Relaxed structures from a DFT study of an N vacancy near the interface of Si2N2O on Si(001)

They can include metastable forms and reference structures, such as a clean host or a free molecule. Learned potentials proposed many of the starting structures, and made any amorphous part.

A periodic cell (H16N99O50Si322, charge +1), relaxed in HSE06:
487
Lattice="11.5491 11.5491 0 -11.5491 11.5491 0 -0.0578 0.2343 28.0609" pbc="T T T"
O -4.219 7.511 0.102
O 7.341 7.534 0.094
N 11.309 11.724 0.181
N -0.249 11.822 0.168
N 3.516 14.905 0.354
Si -5.053 11.535 0.677
Si 6.552 11.541 0.69
Si -1.962 3.944 0.781
Si -10.135 11.756 0.781
Si -2.1 15.483 0.77
Si -5.682 7.666 0.861
Si 1.355 7.741 0.906
Si 5.894 7.702 0.879
Si 1.365 11.889 0.885
Si 1.355 19.288 0.914
Si -1.077 7.826 1.013
Si -1.877 11.679 0.981
Si 9.696 11.656 1.015
Si 5.107 15.268 0.951
Si -1.076 19.364 1.024
Si 2.499 4.086 1.101
Si -6.572 15.419 1.081
Si 2.075 15.563 1.139
Si 1.891 9.803 2.021
Si -1.917 5.901 2.121
Si -5.596 9.68 2.109
Si 5.966 9.701 2.11
Si -9.645 9.766 2.051
Si -5.799 13.421 2.122
Si 5.832 13.391 2.136
Si -1.926 17.438 2.123
Si 1.863 2.064 2.197
Si 5.663 5.817 2.249
Si 5.58 17.291 2.197
Si -1.966 2.08 2.266
Si -1.797 9.704 2.253
Si -2.039 13.625 2.271
Si -1.792 21.234 2.28
Si 1.902 5.955 2.364
Si 1.679 13.63 2.414
Si 1.92 17.515 2.374
Si -7.647 9.754 3.393
Si 3.891 9.774 3.375
Si -3.91 5.834 3.456
Si -7.727 13.427 3.516
Si 3.814 13.47 3.496
Si -3.869 17.415 3.512
Si -0.027 2.069 3.603
Si -0.066 5.796 3.621
Si -3.766 9.637 3.571
Si 7.786 9.641 3.588
Si 0.095 9.76 3.609
Si -3.953 13.574 3.588
Si 7.664 13.567 3.599
Si -0.067 17.331 3.616
Si 0.104 21.302 3.625
Si 3.825 5.956 3.683
Si -0.187 13.603 3.744
Si 3.824 17.484 3.7
Si 3.839 3.891 4.852
Si -3.864 3.958 4.904
Si -3.863 7.723 4.917
Si -0.007 7.787 4.924
Si -7.683 7.898 4.928
Si 3.868 7.914 4.92
Si -7.715 11.572 4.917
Si -3.858 11.606 4.903
Si 3.831 11.601 4.892
Si 7.716 11.608 4.914
Si 3.84 15.435 4.872
Si -3.873 15.506 4.914
Si -0.006 19.322 4.928
Si 0.02 0.124 4.958
Si -0.026 3.927 5.007
Si -0.03 11.635 5.009
Si -3.852 19.295 4.955
Si -0.066 15.5 5.06
Si -5.807 15.494 6.249
Si -1.969 3.927 6.305
Si 1.947 3.905 6.266
Si -5.775 7.809 6.304
Si -1.939 7.763 6.296
Si 1.929 7.803 6.278
Si 5.767 7.818 6.311
Si -9.617 11.625 6.307
Si -5.782 11.612 6.268
Si -1.97 11.61 6.324
Si 1.928 11.631 6.299
Si 5.767 11.622 6.254
Si 9.623 11.632 6.297
Si 1.937 15.449 6.276
Si -2 15.494 6.347
Si 5.753 15.492 6.251
Si -1.926 19.323 6.317
Si 1.929 19.342 6.284
Si 1.946 5.837 7.608
Si 5.735 5.85 7.638
Si -5.785 13.567 7.611
Si 5.767 13.566 7.611
Si 1.944 17.38 7.617
Si 5.743 17.395 7.637
Si -1.952 2.006 7.659
Si -1.939 5.837 7.665
Si -9.648 9.705 7.665
Si -5.779 9.727 7.672
Si -1.97 9.69 7.679
Si 1.904 9.712 7.661
Si 5.768 9.74 7.668
Si 9.607 9.714 7.671
Si -9.615 13.557 7.651
Si -1.962 13.551 7.669
Si 1.927 13.553 7.656
Si -1.957 17.402 7.694
Si -0.009 2.01 8.993
Si -3.88 5.83 9.01
Si 0.019 5.806 8.976
Si 3.826 5.826 9.014
Si -7.714 9.723 9.022
Si -0.018 9.701 9.017
Si 3.835 9.729 9.022
Si 7.677 9.739 9.039
Si -7.696 13.579 8.997
Si -3.888 13.56 9.013
Si -0.014 13.555 8.998
Si 3.853 13.579 8.994
Si 7.669 13.559 9.006
Si -3.897 17.389 9.026
Si 0.015 17.354 8.985
Si 3.83 17.372 9.014
Si -0.011 21.251 9.029
Si -3.882 9.724 9.056
Si 0.01 7.728 10.314
Si -3.891 7.76 10.348
Si 3.83 7.764 10.328
Si 7.654 7.778 10.347
Si 0.008 19.276 10.321
Si 3.83 19.309 10.329
Si -0.01 0.105 10.365
Si 0 3.906 10.395
Si -0.015 11.648 10.364
Si -7.707 11.681 10.367
Si -3.885 11.672 10.408
Si 3.841 11.684 10.369
Si 7.668 11.675 10.404
Si -7.729 15.461 10.416
Si -3.884 15.457 10.412
Si -0.002 15.452 10.399
Si 3.821 15.459 10.416
Si 7.67 15.454 10.406
Si -1.927 7.728 11.631
Si -1.932 19.279 11.632
Si -5.819 7.726 11.697
Si 5.728 7.737 11.698
Si 1.921 7.763 11.687
Si -9.631 11.718 11.722
Si -1.932 11.657 11.726
Si 1.915 11.717 11.721
Si 9.619 11.659 11.724
Si 1.921 19.31 11.689
Si -1.931 3.895 11.759
Si 1.897 3.902 11.812
Si -5.817 11.679 11.772
Si 5.734 11.682 11.769
Si -5.813 15.436 11.788
Si -1.934 15.444 11.762
Si 1.897 15.45 11.813
Si 5.74 15.434 11.784
Si -9.641 9.744 12.948
Si -1.917 9.654 12.942
Si 1.909 9.744 12.949
Si -1.921 21.206 12.942
Si -5.847 9.675 12.98
Si 5.697 9.682 12.984
Si -1.969 5.861 13.056
Si 1.922 5.876 13.109
Si -5.801 17.374 13.105
Si -1.972 17.411 13.056
Si 1.922 17.423 13.11
Si 5.75 17.369 13.106
Si -1.891 1.984 13.175
Si -1.891 13.532 13.176
Si 5.722 13.563 13.249
Si -9.659 13.548 13.258
Si 1.889 13.546 13.26
Si -5.827 13.563 13.25
Si -3.875 9.539 14.197
Si 7.67 9.543 14.199
Si -7.772 9.691 14.329
Si 3.773 9.698 14.335
Si 0.005 9.825 14.276
Si 0.002 21.373 14.273
Si -0.052 5.993 14.388
Si -0.054 17.541 14.386
Si -3.871 5.779 14.459
Si 3.851 5.805 14.5
Si -3.816 13.489 14.521
Si 7.733 13.49 14.519
Si -3.874 17.329 14.459
Si 3.853 17.35 14.499
Si -0.031 2.039 14.686
Si -7.759 13.531 14.7
Si 3.79 13.53 14.702
Si -0.032 13.587 14.689
Si -3.886 11.364 15.582
Si 7.656 11.368 15.585
Si -3.944 7.749 15.726
Si 3.773 7.804 15.717
Si -0.018 7.999 15.666
Si -3.952 19.299 15.724
Si 3.775 19.349 15.714
Si -0.023 19.547 15.663
Si -0.001 4.189 15.846
Si -0.001 15.738 15.847
Si -3.738 3.892 15.892
Si -7.75 11.433 15.899
Si 3.792 11.436 15.909
Si -0.106 11.489 15.94
Si -3.738 15.443 15.892
Si -0.112 23.039 15.935
Si 3.804 4 16.071
Si 3.803 15.549 16.072
Si -1.991 8.224 16.906
Si -5.701 10.677 16.877
Si 5.842 10.678 16.884
Si -2 19.776 16.9
Si 1.854 7.864 17.086
Si -5.895 8.165 17.05
Si 5.648 8.164 17.055
Si 1.852 19.405 17.078
Si -9.72 11.089 17.247
Si -2.18 11.118 17.155
Si 9.361 11.12 17.154
Si -5.661 15.211 17.214
Si 5.887 15.211 17.216
Si -1.824 4.426 17.306
Si 1.798 4.635 17.32
Si 1.827 11.097 17.27
Si -1.824 15.979 17.306
Si 1.799 16.182 17.322
N 1.693 6.295 18.029
N 1.906 9.439 17.997
N -2.442 9.591 18.044
N 9.093 9.594 18.04
O 9.28 12.548 18.005
O -2.259 12.551 17.995
N 1.685 17.843 18.025
N 1.908 20.986 17.979
N -5.471 13.732 18.247
H -1.504 3.357 18.273
N 6.072 13.734 18.253
H -1.503 14.912 18.274
O 5.311 7.244 18.42
O -6.226 7.25 18.418
O 1.494 3.487 18.483
Si -1.776 6.584 18.457
O 1.503 15.039 18.484
Si -1.785 18.14 18.453
N -9.61 12.191 18.599
N 1.929 12.195 18.623
N -5.262 16.225 18.62
N 6.296 16.228 18.617
Si -5.388 12.034 18.704
Si 6.139 12.035 18.713
N -3.28 7.161 19.089
N -3.291 18.713 19.087
Si 1.727 2.186 19.405
Si 5.49 5.961 19.419
Si 1.725 13.749 19.428
Si 5.493 17.513 19.414
Si -3.238 8.854 19.47
Si 8.294 8.859 19.464
Si -2.703 13.003 19.474
Si 8.827 12.998 19.479
Si -4.917 14.794 19.491
Si 6.625 14.799 19.496
N -0.522 7.033 19.644
N -6.687 11.202 19.58
N 4.847 11.201 19.596
N -0.529 18.598 19.631
Si 1.123 6.549 19.677
Si 1.665 9.445 19.702
Si -8.225 11.879 19.692
Si 3.309 11.882 19.721
Si 1.113 18.097 19.674
Si 1.669 20.994 19.682
H -3.645 6.68 19.905
O -4.723 9.385 19.93
O 6.81 9.386 19.943
N -4.053 12.021 19.861
N 7.476 12.024 19.87
N -3.315 14.559 19.95
H -3.649 18.233 19.905
N 4.105 5.112 20.022
N -8.187 13.584 19.969
N 3.364 13.588 19.983
N 8.228 14.557 19.959
N 4.102 16.669 19.995
O 0.099 21.204 20.045
O 0.094 9.64 20.064
N 2.114 19.447 20.33
N 2.109 7.895 20.352
O -1.436 12.717 20.44
O 10.094 12.705 20.45
N -8.999 10.617 20.609
N 2.534 10.615 20.635
Si -0.7 8.382 20.727
Si -6.033 10.006 20.73
Si 5.498 10.009 20.749
Si -7.436 14.943 20.658
Si 4.109 14.955 20.667
Si -0.702 19.948 20.709
N 1.352 5.296 20.775
O -5.29 6.462 20.822
O -5.846 14.647 20.832
O 5.702 14.66 20.84
N 1.335 16.862 20.787
O -5.295 18.015 20.822
N 0.792 2.467 20.931
N -2.312 8.798 20.938
N 0.797 14.041 20.938
N -2.316 20.364 20.923
Si 2.994 17.015 21.238
Si 2.999 5.45 21.265
N -6.812 8.588 21.429
N 4.72 8.585 21.448
Si -0.731 2.066 21.571
Si -4.06 11.879 21.575
Si 7.459 11.885 21.582
Si -0.716 13.618 21.583
Si -3.126 14.808 21.661
Si 8.406 14.809 21.669
O -1.528 3.483 21.79
Si 1.327 3.887 21.757
Si 3.068 8.124 21.82
O -1.519 15.044 21.774
Si 1.329 15.449 21.794
Si 3.087 19.668 21.786
N 3.049 3.836 21.898
N 3.047 15.425 21.881
N -5.536 11.138 21.965
N 5.995 11.14 21.99
H -3.87 4.438 22.119
Si -5.637 7.439 22.1
Si 5.905 7.442 22.099
H -3.872 15.977 22.108
O -0.05 8.135 22.2
O -0.047 19.71 22.18
Si -9.114 10.762 22.28
Si 2.409 10.768 22.31
N -2.854 10.974 22.349
N 8.669 10.978 22.349
N 3.054 6.567 22.528
Si -2.861 9.29 22.48
Si 8.674 9.291 22.462
N -3.525 13.315 22.469
N 8.009 13.319 22.481
N 3.085 18.127 22.505
N -4.365 8.447 22.744
N 7.174 8.452 22.736
O -10.476 11.448 22.789
O -7.95 11.702 22.812
O 3.596 11.691 22.814
O 1.069 11.438 22.856
N -8.982 9.234 22.966
N 2.555 9.239 23.007
N -0.838 1.411 23.21
Si -6.399 11.863 23.22
Si 5.127 11.877 23.244
N -0.816 12.975 23.202
H -5.536 14.107 23.228
N -6.393 13.587 23.335
N 0.797 4.192 23.4
Si -2.429 12.275 23.403
Si 9.084 12.267 23.403
N 5.141 13.59 23.386
H 6.011 14.1 23.392
N 0.775 15.808 23.443
N -6.149 6.376 23.476
N 5.386 6.383 23.467
H 6.812 8.757 23.638
H -4.707 8.71 23.666
Si -0.474 19.601 23.736
Si 0.743 1.083 23.816
Si -0.457 8.056 23.765
O -3.566 6.046 23.899
N -1.811 9.128 23.924
Si 0.79 12.654 23.891
O -3.639 17.566 23.896
N -1.826 20.678 23.892
Si 3.794 5.986 23.991
N -0.994 6.477 24.015
N 2.175 13.694 23.975
Si 3.782 17.524 23.989
N -1.054 18.037 23.954
N -9.392 13.608 24.163
Si -7.678 14.177 24.239
Si 3.845 14.163 24.305
Si -0.231 5.046 24.391
N 3.474 15.876 24.45
Si -0.273 16.633 24.435
N 3.484 4.315 24.465
Si -4.998 5.986 24.63
Si 2.174 20.857 24.619
Si 2.154 9.341 24.666
Si 1.864 15.251 24.693
Si -5.048 17.552 24.659
Si 1.848 3.823 24.764
N -6.04 11.339 24.792
N 5.459 11.393 24.839
Si -2.372 17.495 24.847
N 0.855 19.735 24.836
Si -2.325 5.926 24.888
N 0.879 8.15 24.861
H -9.825 10.648 24.852
N -3.036 11.598 24.912
N 8.543 11.602 24.925
H -6.002 10.366 25.047
H 1.649 10.649 24.963
N -1.634 4.348 25.084
N -1.723 15.912 25.053
Si 9.215 10.052 25.25
H 5.3 10.45 25.161
Si -2.345 10.065 25.282
O 6.601 16.065 25.306
N 3.265 6.807 25.408
O -5.096 16.104 25.372
N 3.196 18.36 25.391
O -10.894 12.265 25.482
O 0.512 12.303 25.451
O 6.43 7.217 25.748
O -8.153 9.318 25.746
N 0.927 5.333 25.752
Si 1.571 6.92 25.848
O -5.098 7.163 25.757
O 3.397 9.322 25.777
N -7.587 13.393 25.823
N 0.668 17.049 25.865
Si 1.499 18.509 25.87
N 4.129 13.646 25.972
O -3.46 9.208 26.11
O 8.114 9.235 26.122
Si -6.182 12.475 26.067
Si 5.445 12.577 26.08
Si -9.262 13.12 26.114
N -4.782 13.526 26.177
N 6.905 13.549 26.165
O -1.072 22.037 26.193
N 1.469 3.053 26.276
O -2.64 6.687 26.285
O -1.155 10.528 26.292
N 9.855 13.295 26.338
O -2.663 18.26 26.25
Si -3.356 12.561 26.376
Si 8.286 12.565 26.392
N -1.826 13.331 26.355
N 1.616 14.786 26.357
Si -1.671 3.445 26.523
Si -0.621 12.076 26.548
Si -1.887 15.022 26.491
Si -3.847 7.732 26.616
Si 10.965 11.998 26.572
Si -3.852 19.308 26.605
Si 3.54 7.963 26.671
Si -4.812 15.18 26.704
Si 6.961 15.204 26.657
Si 3.52 19.51 26.65
Si 2.941 13.994 27.154
Si 0.984 4.29 27.315
Si 0.752 15.949 27.273
N -3.071 3.886 27.418
N 1.979 7.601 27.387
O -9.314 12.171 27.45
N -3.289 15.464 27.441
N 1.966 19.199 27.389
O -6.14 11.63 27.464
O 5.47 11.718 27.472
O -6.07 15.61 27.609
O -6.86 8.04 27.726
H -1.548 8.187 27.665
N -0.833 15.58 27.71
O 5.876 15.784 27.658
H -1.542 19.733 27.673
N -0.627 4.04 27.773
O 4.691 8.047 27.764
O 2.402 12.577 27.798
N -3.453 11.872 28.014
N 8.161 11.869 28.017

A periodic cell (H16N99O50Si322, net moment 1 μB), relaxed in HSE06:
487
Lattice="11.5491 11.5491 0 -11.5491 11.5491 0 -0.0578 0.2343 28.0609" pbc="T T T"
O -4.218 7.512 0.105
O 7.342 7.541 0.088
N 11.318 11.721 0.176
N -0.24 11.813 0.173
N 3.514 14.898 0.359
Si -5.044 11.535 0.673
Si 6.551 11.532 0.686
Si -1.956 3.938 0.769
Si -2.095 15.478 0.769
Si -5.679 7.657 0.867
Si 1.37 7.727 0.907
Si 5.895 7.692 0.873
Si -10.172 11.74 0.87
Si 1.372 11.879 0.889
Si 1.353 19.282 0.916
Si 2.516 3.993 1.034
Si -1.065 7.817 1.013
Si 9.703 11.65 0.99
Si -1.868 11.671 0.984
Si 5.106 15.261 0.954
Si -1.079 19.358 1.023
Si -6.569 15.399 1.083
Si 2.075 15.557 1.141
Si 1.893 9.791 2.025
Si -1.907 5.89 2.117
Si -9.661 9.742 2.084
Si -5.599 9.677 2.103
Si 5.962 9.693 2.106
Si -5.802 13.407 2.124
Si 5.832 13.382 2.137
Si -1.923 17.433 2.124
Si 1.841 2.058 2.248
Si 5.671 5.804 2.241
Si 5.586 17.283 2.201
Si -1.966 2.071 2.255
Si 1.913 5.904 2.324
Si -1.793 9.694 2.252
Si -2.037 13.62 2.271
Si -1.793 21.233 2.273
Si 1.681 13.623 2.417
Si 1.921 17.51 2.375
Si -7.649 9.748 3.399
Si 3.892 9.766 3.376
Si -3.901 5.827 3.455
Si -7.728 13.423 3.526
Si 3.815 13.465 3.498
Si -3.867 17.41 3.511
Si -0.05 2.079 3.63
Si -0.049 5.787 3.607
Si -3.767 9.633 3.567
Si 7.785 9.636 3.582
Si 0.096 9.754 3.611
Si -3.953 13.569 3.587
Si 7.666 13.561 3.594
Si -0.066 17.326 3.619
Si 0.087 21.288 3.642
Si 3.822 5.939 3.663
Si -0.186 13.597 3.746
Si 3.826 17.479 3.701
Si -3.863 3.951 4.903
Si -3.862 7.719 4.913
Si -0.002 7.775 4.916
Si -7.681 7.892 4.931
Si 3.863 7.897 4.908
Si -7.714 11.566 4.922
Si -3.857 11.601 4.903
Si 3.832 11.595 4.892
Si 7.715 11.603 4.911
Si -7.708 15.436 4.852
Si 3.84 15.43 4.874
Si -3.873 15.502 4.914
Si -0.014 19.312 4.94
Si 0.013 0.121 4.965
Si -0.036 3.938 5.02
Si -0.03 11.629 5.011
Si -3.852 19.291 4.954
Si -0.066 15.495 5.061
Si 5.754 15.488 6.25
Si -1.975 3.931 6.315
Si 1.946 3.902 6.266
Si -5.772 7.804 6.305
Si -1.936 7.758 6.29
Si 1.931 7.796 6.274
Si 5.763 7.81 6.304
Si -9.618 11.621 6.309
Si -5.78 11.607 6.27
Si -1.97 11.606 6.324
Si 1.929 11.626 6.299
Si 5.768 11.618 6.253
Si 9.618 11.627 6.301
Si 1.937 15.445 6.277
Si -5.807 15.491 6.25
Si -2.001 15.489 6.347
Si -1.933 19.316 6.324
Si 1.928 19.338 6.287
Si 1.946 5.833 7.609
Si 5.735 5.847 7.638
Si -5.785 13.563 7.612
Si 5.768 13.563 7.61
Si 1.944 17.376 7.619
Si 5.744 17.391 7.639
Si -1.954 2.004 7.661
Si -1.944 5.839 7.671
Si -9.649 9.702 7.668
Si -5.777 9.722 7.673
Si -1.969 9.684 7.677
Si 1.905 9.706 7.658
Si 5.766 9.734 7.663
Si 9.604 9.71 7.675
Si -1.962 13.547 7.669
Si 1.928 13.549 7.657
Si -9.616 13.555 7.651
Si -1.96 17.395 7.699
Si -0.009 2.008 8.994
Si -3.883 5.83 9.016
Si 0.018 5.804 8.977
Si 3.825 5.824 9.014
Si -7.714 9.72 9.023
Si -0.017 9.697 9.015
Si 3.835 9.726 9.02
Si 7.674 9.735 9.039
Si -7.696 13.576 8.997
Si -3.888 13.558 9.014
Si -0.014 13.552 8.998
Si 3.854 13.577 8.994
Si 7.668 13.558 9.007
Si -3.899 17.386 9.029
Si 0.014 17.351 8.986
Si 3.831 17.369 9.015
Si -0.012 21.249 9.031
Si -3.881 9.721 9.056
Si 0.009 7.726 10.315
Si 3.83 7.762 10.327
Si 7.654 7.776 10.348
Si 0.008 19.274 10.322
Si 3.83 19.307 10.331
Si -0.009 0.103 10.366
Si 0 3.905 10.396
Si -3.893 7.76 10.353
Si -0.014 11.645 10.363
Si -7.707 11.679 10.368
Si -3.885 11.669 10.407
Si 3.841 11.682 10.368
Si 7.666 11.673 10.404
Si -0.002 15.45 10.4
Si -7.729 15.459 10.416
Si -3.885 15.454 10.414
Si 3.821 15.457 10.417
Si 7.67 15.453 10.408
Si -1.928 7.727 11.633
Si -1.932 19.279 11.633
Si -5.82 7.726 11.701
Si 5.727 7.736 11.697
Si 1.921 7.763 11.687
Si -9.631 11.717 11.724
Si -1.931 11.656 11.725
Si 1.915 11.716 11.72
Si 9.619 11.658 11.725
Si 1.921 19.31 11.691
Si -1.932 3.894 11.761
Si 1.897 3.902 11.813
Si -5.817 11.678 11.772
Si 5.733 11.682 11.769
Si -5.813 15.434 11.79
Si -1.935 15.443 11.763
Si 1.897 15.449 11.814
Si 5.74 15.433 11.787
Si -1.919 9.654 12.943
Si 1.908 9.744 12.949
Si -1.92 21.206 12.943
Si -9.641 9.743 12.951
Si -5.848 9.675 12.983
Si 5.697 9.681 12.983
Si -1.97 5.861 13.057
Si 1.923 5.877 13.109
Si -5.799 17.375 13.104
Si -1.971 17.41 13.056
Si 1.923 17.423 13.112
Si 5.75 17.368 13.109
Si -1.891 1.983 13.176
Si -1.891 13.53 13.176
Si -9.658 13.548 13.261
Si 1.889 13.545 13.26
Si -5.827 13.561 13.252
Si 5.723 13.562 13.251
Si -3.876 9.541 14.199
Si 7.67 9.543 14.196
Si -7.773 9.693 14.333
Si 3.773 9.7 14.334
Si 0.004 9.828 14.275
Si 0.002 21.375 14.276
Si -0.052 5.996 14.386
Si -0.054 17.542 14.387
Si -3.872 5.778 14.463
Si 3.854 5.809 14.498
Si -3.815 13.489 14.521
Si 7.733 13.49 14.521
Si -3.873 17.33 14.459
Si 3.853 17.351 14.502
Si -0.031 2.04 14.689
Si -7.758 13.533 14.703
Si 3.789 13.531 14.703
Si -0.032 13.588 14.689
Si -3.887 11.365 15.586
Si 7.655 11.365 15.583
Si -3.947 7.751 15.728
Si 3.774 7.808 15.716
Si -0.019 8.003 15.665
Si -3.948 19.302 15.723
Si 3.775 19.35 15.718
Si -0.022 19.548 15.665
Si 0.001 4.193 15.844
Si -0.001 15.739 15.847
Si -3.738 3.891 15.897
Si -7.751 11.434 15.903
Si 3.793 11.438 15.909
Si -0.107 11.492 15.941
Si -3.736 15.443 15.89
Si -0.11 23.04 15.94
Si 3.81 4.007 16.07
Si 3.803 15.55 16.074
Si -1.993 8.226 16.906
Si -5.701 10.682 16.884
Si 5.843 10.683 16.886
Si -1.998 19.778 16.905
Si 1.853 7.869 17.084
Si -5.896 8.168 17.055
Si 5.653 8.172 17.05
Si 1.851 19.407 17.082
Si -2.181 11.12 17.159
Si 9.359 11.12 17.155
Si -5.655 15.214 17.217
Si 5.886 15.21 17.22
Si -1.82 4.427 17.307
Si 1.804 4.644 17.315
Si -9.719 11.092 17.255
Si 1.827 11.1 17.268
Si -1.824 15.981 17.306
Si 1.797 16.184 17.325
N 1.689 6.304 18.02
N 1.904 9.444 17.993
N -2.442 9.592 18.044
N 9.095 9.595 18.042
O -2.258 12.552 17.999
O 9.265 12.552 17.992
N 1.683 17.844 18.026
N 1.907 20.985 17.98
N -5.465 13.737 18.248
H -1.496 3.356 18.271
N 6.067 13.734 18.254
H -1.503 14.912 18.271
O -6.227 7.25 18.419
O 5.326 7.254 18.413
O 1.51 3.488 18.462
Si -1.777 6.587 18.457
O 1.5 15.04 18.484
Si -1.783 18.141 18.458
N -9.61 12.193 18.602
N 1.932 12.199 18.619
N -5.245 16.233 18.614
N 6.292 16.229 18.618
Si -5.392 12.039 18.712
Si 6.143 12.036 18.719
N -3.283 7.161 19.086
N -3.289 18.715 19.088
Si 1.732 2.196 19.403
Si 5.5 5.969 19.412
Si 1.726 13.751 19.429
Si 5.493 17.514 19.419
Si -3.24 8.854 19.471
Si 8.298 8.859 19.472
Si -2.702 13.004 19.479
Si 8.83 13.001 19.474
Si -4.91 14.803 19.493
Si 6.624 14.799 19.497
N -0.525 7.044 19.637
N -6.688 11.204 19.584
N 4.85 11.202 19.598
N -0.53 18.593 19.637
Si 1.118 6.553 19.672
Si 1.664 9.449 19.7
Si -8.228 11.881 19.702
Si 3.312 11.884 19.72
Si 1.113 18.098 19.68
Si 1.668 20.992 19.685
H -3.646 6.68 19.901
O -4.726 9.385 19.92
O 6.814 9.389 19.938
N -4.053 12.024 19.864
N 7.48 12.025 19.87
N 8.227 14.56 19.949
H -3.648 18.235 19.907
N 4.107 5.127 19.986
N -8.178 13.589 19.958
N 3.364 13.59 19.981
N -3.31 14.561 19.954
N 4.101 16.671 19.998
O 0.095 21.195 20.041
O 0.092 9.646 20.059
N 2.11 7.9 20.344
N 2.113 19.444 20.334
O -1.433 12.717 20.441
O 10.106 12.712 20.426
N -9.003 10.611 20.607
N 2.532 10.621 20.63
Si -7.433 14.957 20.645
Si -0.7 8.388 20.727
Si -6.034 10.004 20.732
Si 4.109 14.956 20.668
Si -0.703 19.945 20.718
N 1.345 5.301 20.759
O -5.287 6.462 20.824
Si 5.505 10.009 20.753
O -5.843 14.663 20.829
O 5.701 14.661 20.84
N 1.334 16.859 20.788
O -5.29 18.017 20.82
N 0.795 2.485 20.901
N -2.315 8.797 20.939
N 0.798 14.041 20.938
N -2.317 20.357 20.932
Si 2.995 5.466 21.23
Si 2.993 17.015 21.242
N -6.812 8.583 21.428
N 4.725 8.585 21.444
Si -0.716 2.068 21.559
Si -4.06 11.88 21.58
Si 7.473 11.887 21.586
Si -0.714 13.616 21.586
Si -3.126 14.807 21.669
Si 8.421 14.809 21.661
O -1.519 3.491 21.757
Si 1.335 3.887 21.76
Si 3.073 8.121 21.816
O -1.517 15.041 21.779
Si 1.328 15.449 21.797
Si 3.086 19.668 21.795
N 3.055 3.869 21.861
N 3.046 15.423 21.881
N -5.529 11.129 21.966
N 6.005 11.141 21.99
H -3.862 4.436 22.11
Si -5.638 7.439 22.104
Si 5.902 7.435 22.105
H -3.867 15.979 22.113
O -0.049 8.146 22.199
O -0.047 19.712 22.187
Si -9.131 10.754 22.282
Si 2.417 10.768 22.306
N -2.851 10.975 22.347
N 8.681 10.977 22.347
N 3.058 6.565 22.512
Si -2.861 9.291 22.483
Si 8.676 9.292 22.474
N -3.52 13.314 22.474
N 8.024 13.32 22.472
N 3.082 18.123 22.509
N -4.37 8.456 22.743
N 7.172 8.451 22.741
O -10.49 11.409 22.798
O -7.944 11.676 22.788
O 3.604 11.694 22.802
O 1.074 11.434 22.853
N -8.976 9.228 22.974
N 2.564 9.239 22.998
N -0.815 1.419 23.175
Si -6.407 11.847 23.216
Si 5.134 11.877 23.243
N -0.81 12.971 23.205
N 0.773 4.254 23.384
Si -2.423 12.271 23.403
Si 9.127 12.275 23.391
N -6.408 13.561 23.355
N 5.146 13.59 23.385
H -5.548 14.088 23.36
H 6.018 14.099 23.396
N 0.776 15.809 23.447
N -6.154 6.378 23.479
N 5.374 6.365 23.465
H -4.74 8.768 23.639
H 6.808 8.759 23.642
Si -0.47 19.613 23.748
Si 0.778 1.065 23.843
Si -0.456 8.063 23.766
O -3.576 6.048 23.899
N -1.808 9.137 23.922
Si 0.796 12.646 23.892
N -9.412 13.678 23.887
O -3.643 17.566 23.897
N -1.823 20.684 23.907
Si 3.771 5.944 23.983
N -1.01 6.496 24.015
N 2.177 13.69 23.973
Si 3.78 17.521 23.994
N -1.051 18.044 23.96
Si -7.745 14.113 24.229
Si 3.85 14.16 24.304
N 3.459 4.282 24.441
Si -0.223 5.079 24.417
N 3.476 15.869 24.446
Si -0.27 16.64 24.44
Si -5.004 5.989 24.636
Si 2.181 20.882 24.63
Si 1.838 3.681 24.651
Si 2.174 9.337 24.658
Si 1.867 15.246 24.69
Si -5.059 17.534 24.652
N -6.063 11.322 24.796
N 5.46 11.393 24.839
Si -2.374 17.501 24.846
N 0.864 19.743 24.842
Si -2.332 5.927 24.885
N 0.884 8.169 24.857
H -9.791 10.672 24.902
N -3.025 11.596 24.912
N 8.561 11.615 24.915
H 1.703 10.659 24.959
N -1.639 4.352 25.079
H -6.227 10.371 25.091
N -1.721 15.917 25.054
H 5.302 10.449 25.16
Si -2.34 10.061 25.283
Si 9.203 10.058 25.267
O 6.589 16.067 25.309
N 3.248 6.785 25.401
O -11.027 12.192 25.391
O -5.088 16.084 25.361
N 3.196 18.337 25.406
O 0.526 12.29 25.452
O -8.118 9.294 25.736
N 0.839 5.397 25.803
O -5.108 7.167 25.762
O 6.409 7.185 25.758
O 3.429 9.302 25.755
Si 1.554 6.931 25.857
N -7.524 13.468 25.865
N 0.665 17.056 25.873
Si 1.5 18.515 25.872
Si -6.147 12.489 26.042
N 4.128 13.642 25.972
O -3.453 9.208 26.116
O 8.054 9.233 26.079
Si 5.448 12.575 26.081
N -4.741 13.522 26.156
N 6.903 13.548 26.172
O -2.67 18.271 26.245
N 1.536 3.056 26.265
O -2.651 6.684 26.285
O -1.15 10.524 26.297
O -1.153 22.016 26.297
Si -3.329 12.556 26.376
Si 8.291 12.564 26.39
N -1.803 13.328 26.356
N 9.841 13.299 26.381
N 1.618 14.786 26.356
Si -1.685 3.443 26.517
Si 10.984 11.993 26.543
Si -1.875 15.02 26.49
Si -3.851 7.732 26.616
Si -0.606 12.068 26.551
Si -3.872 19.307 26.592
Si 3.549 7.944 26.655
Si -4.797 15.172 26.695
Si 6.958 15.205 26.658
Si 3.527 19.496 26.652
Si -8.78 13.642 26.992
Si 2.942 13.991 27.153
Si 0.964 4.325 27.257
Si 0.758 15.952 27.272
N -3.081 3.901 27.418
N 1.988 7.623 27.384
N -3.276 15.457 27.438
N 1.969 19.205 27.392
O -6.126 11.661 27.455
O 5.461 11.716 27.475
O -9.24 12.202 27.624
O -6.037 15.605 27.619
O -6.863 8.021 27.74
H -1.541 8.178 27.666
N -0.825 15.578 27.713
O 5.866 15.781 27.659
H -1.547 19.716 27.674
N -0.629 4.026 27.762
O 4.693 8.029 27.759
O 2.402 12.574 27.799
N -3.44 11.869 28.015
N 8.15 11.857 28.017
